Relaxed surfaces of Fe3Co (P4/mmm)

Miller indices refer to the conventional cell with roughly a = 4.0 Å, c = 2.8 Å. A slab's termination, or an adsorbate's site, needn't be the most stable one. Unless it was free, the lattice is the bulk crystal's, which may come from another functional.

A (212) slab (10 Co and 30 Fe atoms, net moment 101.2 μB), relaxed in r2SCAN with the first 16 atoms held:
40
Lattice="4.9196 0 0 1.6323 8.37 0 0 0 24.7133" pbc="T T F"
Fe 0.828 3.223 10.409
Fe 3.287 3.223 10.409
Fe 2.471 0.971 10.965
Co 4.931 0.971 10.965
Fe 3.287 7.088 11.522
Fe 5.747 7.088 11.522
Fe 2.471 4.835 12.078
Co 4.931 4.835 12.078
Fe 1.655 2.582 12.635
Fe 4.115 2.582 12.635
Fe 0.839 0.33 13.191
Co 3.299 0.33 13.191
Fe 1.655 6.447 13.748
Fe 4.115 6.447 13.748
Fe 0.839 4.194 14.304
Co 3.299 4.194 14.304
Fe 0.087 0.02 7.125
Fe 4.195 8.351 7.185
Fe 5.776 6.136 7.648
Co 3.308 6.139 7.708
Fe 4.932 3.852 8.114
Fe 2.475 3.864 8.185
Co 1.624 1.638 8.723
Fe 4.088 1.636 8.725
Fe 2.477 7.737 9.306
Fe 4.942 7.737 9.308
Co 1.646 5.466 9.845
Fe 4.113 5.464 9.847
Fe 2.476 1.938 14.873
Fe 4.929 1.943 14.875
Co 3.292 8.05 15.41
Fe 5.744 8.047 15.407
Fe 2.528 5.763 16.011
Fe 4.99 5.777 16.009
Co 1.63 3.533 16.472
Fe 4.102 3.566 16.544
Fe 0.833 1.287 17.06
Fe 3.283 1.299 17.114
Co 1.596 7.455 17.491
Fe 4.015 7.421 17.57

A (211) slab (7 Co and 21 Fe atoms, net moment 71.2 μB), relaxed in r2SCAN with the first 12 atoms held:
28
Lattice="4.9196 0 0 1.6551 6.1348 0 0 0 24.0101" pbc="T T F"
Fe 0.839 3.055 10.107
Co 3.299 3.055 10.107
Fe 1.655 0.862 10.866
Fe 4.115 0.862 10.866
Co 1.666 4.805 11.625
Fe 4.126 4.805 11.625
Fe 2.483 2.612 12.385
Fe 4.942 2.612 12.385
Fe 0.839 0.419 13.144
Co 3.299 0.419 13.144
Fe 3.31 4.361 13.903
Fe 5.77 4.361 13.903
Co 3.229 5.644 7.217
Fe 5.671 5.767 7.153
Fe 1.604 3.493 7.777
Fe 4.072 3.478 7.851
Fe 2.495 1.323 8.554
Co 4.956 1.33 8.587
Fe 4.94 5.244 9.339
Fe 2.471 5.248 9.354
Co 1.693 2.162 14.654
Fe 4.14 2.153 14.661
Fe 4.086 6.081 15.452
Fe 6.541 6.096 15.506
Co 5.001 3.898 16.1
Fe 2.55 3.911 16.2
Fe 1 1.818 16.849
Fe 3.444 1.645 16.912

A (102) slab (8 Co and 24 Fe atoms, net moment 82.4 μB), relaxed in r2SCAN with the first 12 atoms held:
32
Lattice="4.0215 0 0 0 8.5276 0 0 0 24.1627" pbc="T T F"
Fe 0 1.883 10.411
Fe 2.011 6.147 10.411
Fe 0 4.251 11.079
Co 2.011 8.514 11.079
Fe 2.011 2.354 11.747
Fe 0 6.618 11.747
Fe 0 0.458 12.415
Co 2.011 4.721 12.415
Fe 0 2.825 13.084
Fe 2.011 7.089 13.084
Co 2.011 0.929 13.752
Fe 0 5.192 13.752
Co 2.011 2.692 7.193
Fe 0 7.032 7.166
Fe 0 0.952 7.674
Fe 2.011 5.123 7.758
Fe 0 3.287 8.38
Co 2.011 7.549 8.366
Fe 2.011 1.392 9.074
Fe 0 5.666 9.051
Co 2.011 3.783 9.743
Fe 0 8.057 9.726
Fe 2.011 3.297 14.431
Fe 0 7.556 14.445
Fe 0 1.408 15.086
Co 2.011 5.667 15.114
Fe 0 3.765 15.82
Fe 2.011 8.029 15.817
Co 2.011 1.872 16.371
Fe 0 6.195 16.419
Fe 2.011 4.298 17.012
Fe 0 0.161 17.068

A (201) slab (7 Co and 21 Fe atoms, net moment 70.8 μB), relaxed in r2SCAN with the first 12 atoms held:
28
Lattice="4.0215 0 0 0 6.9493 0 0 0 24.7991" pbc="T T F"
Fe 0 2.303 10.35
Fe 2.011 5.778 10.35
Co 2.011 3.459 11.17
Fe 0 6.933 11.17
Fe 2.011 1.139 11.99
Fe 0 4.614 11.99
Fe 0 2.295 12.81
Co 2.011 5.77 12.81
Fe 2.011 3.45 13.629
Fe 0 6.925 13.629
Co 2.011 1.131 14.449
Fe 0 4.606 14.449
Fe 2.011 1.054 7.179
Fe 0 4.752 7.174
Fe 0 2.336 7.861
Co 2.011 5.787 7.994
Fe 0 0.02 8.612
Fe 2.011 3.451 8.595
Co 2.011 1.153 9.522
Fe 0 4.621 9.516
Fe 0 2.293 15.284
Fe 2.011 5.762 15.264
Co 2.011 3.45 16.15
Fe 0 6.915 16.197
Fe 2.011 1.148 16.844
Fe 0 4.595 16.865
Co 2.011 5.783 17.549
Fe 0 2.261 17.636
